Relaxed structures: In0.3125Ga0.6875As/AlAs0.75Sb0.25 on In0.25Ga0.75As(001)

Each layer is strained to the substrate's lattice, and an alloy is one quasirandom cell.

Bulk AlAs0.75Sb0.25, strained in its (001) plane (16 Al, 12 As and 4 Sb atoms), relaxed in r2SCAN+rVV10:
32
Lattice="8.1459 0 0 0 8.1459 0 0 0 11.6318" pbc="T T T"
Al 0.111 4.06 0.646
Al 0.024 0.016 0.731
Al 3.956 4.074 0.669
Al 4.049 0.001 0.751
As 6.126 0.026 2.146
As 2.022 0.018 2.154
As 2.019 4.052 2.158
Sb 6.121 4.059 2.153
Al 1.952 6.111 3.5
Al 2.028 2.029 3.584
Al 6.221 6.215 3.627
Al 6.113 1.943 3.708
As 0.049 2.02 5.058
As 4.021 2.018 5.051
As 0.065 6.125 5.062
Sb 4.037 6.12 5.063
Al 0.118 0.004 6.48
Al 3.968 3.967 6.547
Al 0.101 4.068 6.461
Al 3.952 0.1 6.568
As 2.011 0.015 8.031
Sb 6.128 0.014 8.018
As 2.012 4.056 8.027
Sb 6.127 4.057 8.02
Al 2.018 2.021 9.45
Al 2.034 6.124 9.43
Al 6.106 6.109 9.628
Al 6.121 2.036 9.652
As 0.058 2.017 10.934
As 4.013 2.017 10.935
As 0.055 6.13 10.933
As 4.013 6.129 10.935

A superlattice of the two layers (24 Al, 42 As, 15 Ga, 9 In and 6 Sb atoms), relaxed in r2SCAN:
96
Lattice="8.1459 0 0 0 8.1459 0 0 0 34.8991" pbc="T T T"
In 0.021 4.081 0.675
In 0.063 8.136 0.717
In 4.018 0.076 0.822
Ga 4.046 4.01 0.78
As 6.04 4.131 2.183
As 2.097 4.044 2.294
As 6.142 8.066 2.274
As 2.008 0.02 2.441
In 6.127 2.049 3.739
Ga 2.049 6.076 3.727
Ga 6.097 6.081 3.664
Ga 2.029 2.064 3.785
As 4.1 6.098 5.101
As 8.119 6.083 5.09
As 3.997 2.037 5.227
As 0.084 2.048 5.256
Ga 4.081 4.104 6.542
Ga 4.078 8.105 6.538
Ga 8.139 4.113 6.561
Ga 8.142 8.096 6.556
As 2.043 4.176 7.89
As 2.054 8.037 7.912
As 6.104 4.075 7.952
As 6.09 8.142 7.973
In 2.058 2.048 9.38
Ga 6.088 2.056 9.376
Ga 2.058 6.091 9.366
Ga 6.092 6.091 9.365
As 0.011 6.101 10.696
As 8.045 2.036 10.816
As 4.065 6.018 10.782
As 4.172 2.136 10.904
Ga 4.077 4.121 12.348
In 4.09 8.108 12.333
In 8.139 8.1 12.347
In 0.009 4.112 12.362
As 6.014 4.2 13.836
As 2.141 4.08 13.885
As 6.107 8.027 13.936
As 2.05 8.144 13.929
Ga 2.077 2.03 15.292
In 6.08 2.067 15.319
Ga 2.062 6.119 15.306
Ga 6.089 6.087 15.379
As 0.115 2.035 16.74
As 0.027 6.108 16.723
As 3.968 2.02 16.838
As 4.049 6.126 16.775
Al 0.022 0.012 18.135
Al 0.112 4.062 18.085
Al 3.958 4.087 18.144
Al 4.058 8.132 18.22
As 2.008 0.004 19.581
As 6.144 0.029 19.581
As 2.01 4.064 19.605
Sb 6.132 4.054 19.598
Al 1.946 6.115 20.942
Al 2.023 2.024 21.003
Al 6.119 1.939 21.142
Al 6.234 6.218 21.055
As 0.053 2.019 22.482
As 4.018 2.015 22.466
As 0.064 6.125 22.496
Sb 4.044 6.121 22.48
Al 0.116 0.006 23.898
Al 0.099 4.066 23.879
Al 3.951 0.099 23.98
Al 3.968 3.964 23.959
As 2.01 0.015 25.434
Sb 6.126 0.015 25.425
As 2.011 4.058 25.432
Sb 6.127 4.057 25.431
Al 2.015 2.02 26.843
Al 2.03 6.128 26.826
Al 6.108 6.113 27.033
Al 6.124 2.033 27.054
As 0.062 2.009 28.332
As 4.008 2.019 28.312
As 0.06 6.139 28.336
As 4.006 6.134 28.318
Al 0.115 4.059 29.659
Al 3.947 4.073 29.666
Al 0.03 0.021 29.777
Al 4.038 0.007 29.753
As 6.097 0.035 31.149
Sb 6.111 4.062 31.131
As 2.046 0.032 31.193
As 2.024 4.046 31.164
Al 1.966 6.102 32.5
Al 2.055 2.051 32.629
Al 6.185 6.213 32.602
Al 6.081 1.962 32.695
As 0.015 2.015 33.988
As 0.04 6.132 33.965
As 4.049 2.112 34.105
Sb 4.035 6.05 34.08
